Relaxed structures: Fm-3m Li3Sb(111) on Pnma Ca2Ge(001)

2 cells of Li3Sb(111) on 1 of Ca2Ge(001), with [1-10] along [010]; the film is strained by +4.5% and −4.7% in the plane and +0.2% along its normal. The learned potential PET-MAD placed the film on the substrate, for up to three pairs of terminations. DFT then relaxed up to 6 Å on each side of the interface, with the rest of the substrate held and the rest of the film rigid, and the same atoms of each slab alone.

The interface (20 Ca, 10 Ge, 36 Li and 12 Sb atoms), relaxed in r2SCAN+rVV10:
78
Lattice="4.8228 0 0 0 7.6155 0 0 0 57.6" pbc="T T F"
Ca 3.617 3.532 6.796
Ge 1.203 1.95 7.455
Ca 1.197 6.615 7.455
Ca 3.615 1.082 8.957
Ge 3.609 5.694 9.08
Ca 1.204 3.701 9.847
Ca 1.208 7.516 11.126
Ge 3.617 1.931 11.805
Ca 3.617 4.983 12.046
Ca 1.206 2.633 13.419
Ge 1.206 5.685 13.66
Ca 3.617 0.141 14.337
Ca 3.617 3.948 15.627
Ge 1.206 1.877 16.304
Ca 1.206 6.441 16.545
Ca 3.617 1.175 17.918
Ge 3.617 5.738 18.159
Ca 1.206 3.667 18.837
Ca 1.206 7.475 20.127
Ge 3.617 1.931 20.804
Ca 3.617 4.983 21.045
Ca 1.206 2.633 22.418
Ge 1.206 5.685 22.659
Ca 3.618 0.125 23.345
Ca 3.618 3.898 24.609
Ge 1.21 1.909 25.373
Ca 1.207 6.549 25.449
Ge 3.617 5.714 26.962
Ca 3.626 1.059 27.125
Ca 1.208 3.993 27.595
Li 1.241 6.845 28.833
Li 3.639 5.635 29.546
Li 1.223 1.968 30.042
Sb 3.634 0.702 30.429
Sb 1.223 4.593 30.731
Li 3.633 3.285 31.356
Li 1.228 7.212 31.606
Li 3.646 5.835 32.334
Li 1.221 2.365 32.748
Li 3.632 0.958 33.355
Li 1.228 4.89 33.495
Sb 3.635 3.585 34.369
Sb 1.221 7.447 34.4
Li 1.222 2.422 35.341
Li 3.634 6.23 35.341
Li 3.634 1.155 36.282
Li 1.223 4.963 36.282
Li 3.635 3.697 37.224
Li 1.223 7.505 37.224
Sb 1.223 2.425 38.172
Sb 3.634 6.233 38.172
Li 3.634 1.153 39.117
Li 1.222 4.96 39.117
Li 3.634 3.693 40.058
Li 1.223 7.501 40.058
Li 1.223 2.428 41
Li 3.635 6.236 41
Sb 3.634 1.156 41.947
Sb 1.223 4.964 41.947
Li 3.634 3.691 42.892
Li 1.222 7.499 42.892
Li 1.223 2.424 43.833
Li 3.634 6.232 43.833
Li 3.635 1.159 44.775
Li 1.223 4.967 44.775
Sb 3.634 3.695 45.723
Sb 1.223 7.503 45.723
Li 3.637 6.249 46.605
Li 1.235 2.532 46.745
Li 3.66 1.133 47.455
Li 1.233 5.232 47.688
Li 3.642 3.862 48.406
Li 1.236 0.253 48.785
Sb 3.643 6.476 49.379
Sb 1.229 2.84 49.75
Li 3.635 1.336 50.373
Li 1.234 5.561 50.364
Li 3.645 4.096 50.859

The strained slab of Fm-3m Li3Sb(111) alone (36 Li and 12 Sb atoms), relaxed in r2SCAN+rVV10:
48
Lattice="4.8228 0 0 0 7.6155 0 0 0 35.84" pbc="T T F"
Li 1.227 7.001 7.1
Li 1.228 2.145 7.591
Li 3.638 5.548 7.581
Sb 3.641 0.64 8.223
Sb 1.228 4.63 8.577
Li 3.639 3.234 9.178
Li 1.236 7.25 9.577
Li 3.655 5.83 10.235
Li 1.228 2.375 10.518
Li 3.638 0.933 11.21
Li 1.234 4.892 11.363
Sb 3.639 3.573 12.198
Sb 1.225 7.45 12.283
Li 1.224 2.424 13.185
Li 3.635 6.232 13.185
Li 3.636 1.157 14.126
Li 1.224 4.965 14.126
Li 3.636 3.7 15.068
Li 1.225 7.508 15.068
Sb 1.224 2.428 16.016
Sb 3.636 6.236 16.016
Li 3.635 1.155 16.961
Li 1.224 4.963 16.961
Li 3.636 3.696 17.902
Li 1.224 7.503 17.902
Li 1.225 2.431 18.844
Li 3.636 6.238 18.844
Sb 3.636 1.159 19.791
Sb 1.224 4.966 19.791
Li 3.635 3.694 20.736
Li 1.224 7.501 20.736
Li 1.224 2.426 21.677
Li 3.636 6.234 21.677
Li 3.636 1.161 22.619
Li 1.225 4.969 22.619
Sb 3.636 3.697 23.567
Sb 1.224 7.505 23.567
Li 3.639 6.251 24.449
Li 1.236 2.535 24.589
Li 3.662 1.135 25.299
Li 1.235 5.235 25.532
Li 3.644 3.864 26.25
Li 1.237 0.255 26.629
Sb 3.645 6.478 27.224
Sb 1.231 2.843 27.594
Li 3.636 1.339 28.217
Li 1.235 5.564 28.208
Li 3.646 4.099 28.703
